Relaxed surfaces of NaGaSi (P4/nmm)

Miller indices refer to the conventional cell with roughly a = 4.1 Å, c = 7.3 Å. A slab's termination, or an adsorbate's site, needn't be the most stable one. Unless it was free, the lattice is the bulk crystal's, which may come from another functional.

A (001) slab (4 Ga, 4 Na and 4 Si atoms), relaxed in r2SCAN:
12
Lattice="4.1313 0 0 0 4.1313 0 0 0 27.3182" pbc="T T F"
Na 3.098 3.098 7.459
Si 1.033 1.033 8.465
Ga 3.098 1.033 10.016
Ga 1.033 3.098 10.016
Si 3.098 3.098 11.547
Na 1.033 1.033 12.622
Na 3.098 3.098 14.696
Si 1.033 1.033 15.771
Ga 3.098 1.033 17.302
Ga 1.033 3.098 17.302
Si 3.098 3.098 18.853
Na 1.033 1.033 19.859
